Relaxed point defects in Y2Ti2O7 (Fd-3m)

Each is one defect in a periodic cell, named by the atoms that it adds and removes. Nearby atoms may have rearranged, and its site needn't be the most stable one. Unless it was free, the lattice is the bulk crystal's, which may come from another functional.

One interstitial O atom (O113Ti32Y32, charge -2), relaxed in r2SCAN+rVV10:
177
Lattice="-10.0718 0 10.0718 0 10.0718 10.0718 -10.0718 10.0718 0" pbc="T T T"
O -1.725 1.25 1.25
O -8.822 8.348 1.25
O -3.778 3.331 1.26
O -6.742 6.294 1.26
Ti -5.038 2.52 2.52
Y -0.017 2.526 2.526
Ti -7.552 5.035 2.52
Ti -10.072 7.555 2.522
Ti -12.589 10.072 2.521
Y -7.547 10.054 2.525
O -3.778 1.26 3.33
O -8.812 6.294 3.33
O -4.243 3.777 3.777
O -1.32 3.777 3.777
O -6.295 5.828 3.777
O -9.261 8.814 3.771
O -6.295 8.752 3.777
O -11.329 10.883 3.771
O -3.778 6.294 4.224
O -8.798 11.347 4.24
Ti -7.552 2.52 5.034
Y -10.071 5.043 5.043
Ti -5.038 5.034 5.034
Y -0.018 5.029 5.029
Y -7.56 7.555 5.043
Y -15.101 10.073 5.043
Ti -10.044 10.1 5.029
Y -5.043 10.055 5.029
Y -12.59 12.583 5.043
O -6.295 3.777 5.829
O -11.33 8.812 5.833
O -6.742 1.26 6.294
O -8.812 3.331 6.294
O -3.778 4.225 6.294
O -11.778 6.291 6.292
O -8.817 6.3 6.299
O -5.847 6.294 6.294
O -1.725 6.305 6.305
O -3.767 8.348 6.304
O -13.851 8.369 6.292
O -8.809 9.262 6.291
O -13.845 11.328 6.299
O -10.885 11.334 6.292
O -6.756 11.346 6.279
O -8.799 13.384 6.28
O -6.289 8.814 6.743
O -11.329 13.854 6.743
Ti -7.548 10.098 7.528
Ti -10.045 12.596 7.527
Ti -10.072 2.522 7.555
Y -7.56 5.043 7.554
Y -10.074 7.557 7.556
Ti -5.039 7.555 7.555
Ti -17.622 10.072 7.555
Y -12.588 10.071 7.556
Y -15.101 12.584 7.554
Y -5.043 12.598 7.572
Ti -12.589 15.104 7.555
Y -7.547 15.101 7.573
O -8.822 1.25 8.347
O -3.767 6.305 8.347
O -13.852 6.291 8.366
O -8.809 11.334 8.366
O -9.261 3.772 8.814
O -6.295 3.778 8.752
O -11.331 5.834 8.813
O -6.289 6.743 8.814
O -14.31 8.812 8.813
O -11.331 8.814 8.813
O -8.351 8.813 8.813
O -4.232 8.813 8.813
O -1.259 8.813 8.812
O -16.372 10.883 8.814
O -6.289 10.883 8.811
O -11.33 11.793 8.813
O -13.401 13.854 8.814
O -9.26 13.855 8.811
O -11.331 15.911 8.813
O -6.295 13.849 8.875
O -8.809 6.292 9.26
O -13.852 11.334 9.259
O -3.767 11.321 9.279
O -8.823 16.377 9.279
Ti -12.589 2.522 10.071
Y -7.546 2.526 10.055
Y -15.101 5.043 10.072
Ti -10.044 5.03 10.1
Y -5.043 5.029 10.054
Ti -7.548 7.527 10.099
Ti -17.622 7.555 10.071
Y -12.588 7.557 10.07
Y -20.14 10.075 10.075
Ti -15.115 10.101 10.1
Y -10.074 10.071 10.07
Ti -5.039 10.071 10.071
Ti -12.616 12.596 10.098
Y -7.56 12.583 10.072
Ti -10.072 15.105 10.071
Y -12.593 17.622 10.075
O -11.329 3.771 10.883
O -16.372 8.814 10.883
O -6.289 8.812 10.883
O -11.332 13.855 10.883
O -8.797 4.239 11.346
O -13.844 6.3 11.327
O -10.883 6.292 11.334
O -6.758 6.28 11.345
O -8.81 8.368 11.334
O -13.852 9.262 11.335
O -3.767 9.28 11.321
O -18.884 11.332 11.332
O -15.904 11.346 11.346
O -11.778 11.334 11.335
O -8.817 11.327 11.327
O -5.848 11.332 11.332
O -13.864 13.385 11.345
O -8.812 14.297 11.332
O -13.849 16.366 11.332
O -10.865 16.376 11.321
O -16.366 13.849 11.514
O -11.331 8.813 11.792
O -6.295 13.849 11.798
O -11.331 18.885 11.786
Y -12.59 5.043 12.583
Ti -10.045 7.528 12.595
Y -15.101 7.554 12.583
Y -5.043 7.572 12.597
Ti -12.617 10.099 12.596
Y -7.56 10.072 12.583
Y -10.072 12.584 12.583
Y -12.571 15.101 12.597
Ti -15.209 12.695 12.694
Ti -17.523 15.007 12.694
O -8.798 6.28 13.385
O -13.864 11.346 13.388
O -6.295 8.875 13.849
O -16.367 11.513 13.848
O -6.295 11.798 13.849
O -18.702 13.85 13.849
O -14.028 13.849 13.847
O -11.269 13.849 13.849
O -8.346 13.849 13.849
O -16.367 16.187 13.848
O -11.332 16.815 13.843
O -13.4 18.883 13.843
O -11.329 6.743 13.854
O -13.4 8.814 13.854
O -9.26 8.811 13.855
O -11.332 10.883 13.855
O -16.364 13.851 13.852
O -8.812 11.332 14.296
O -13.864 16.352 14.314
Ti -17.521 12.693 15.007
Ti -15.208 15.009 15.009
Ti -12.589 7.555 15.104
Y -7.546 7.572 15.101
Ti -10.072 10.071 15.104
Y -12.572 12.597 15.101
Ti -12.615 17.601 15.103
O -11.33 8.813 15.911
O -16.368 13.85 16.188
O -8.822 9.28 16.376
O -13.849 11.332 16.366
O -10.864 11.321 16.376
O -13.864 14.311 16.351
O -18.883 16.366 16.366
O -15.901 16.352 16.351
O -11.332 13.843 16.815
O -16.372 18.883 16.814
Y -12.593 10.076 17.622
Ti -12.615 15.102 17.6
Y -20.14 17.622 17.622
Ti -15.112 17.601 17.601
O -11.331 11.785 18.885
O -13.4 13.843 18.883
O -16.372 16.814 18.883
O -18.429 18.885 18.885
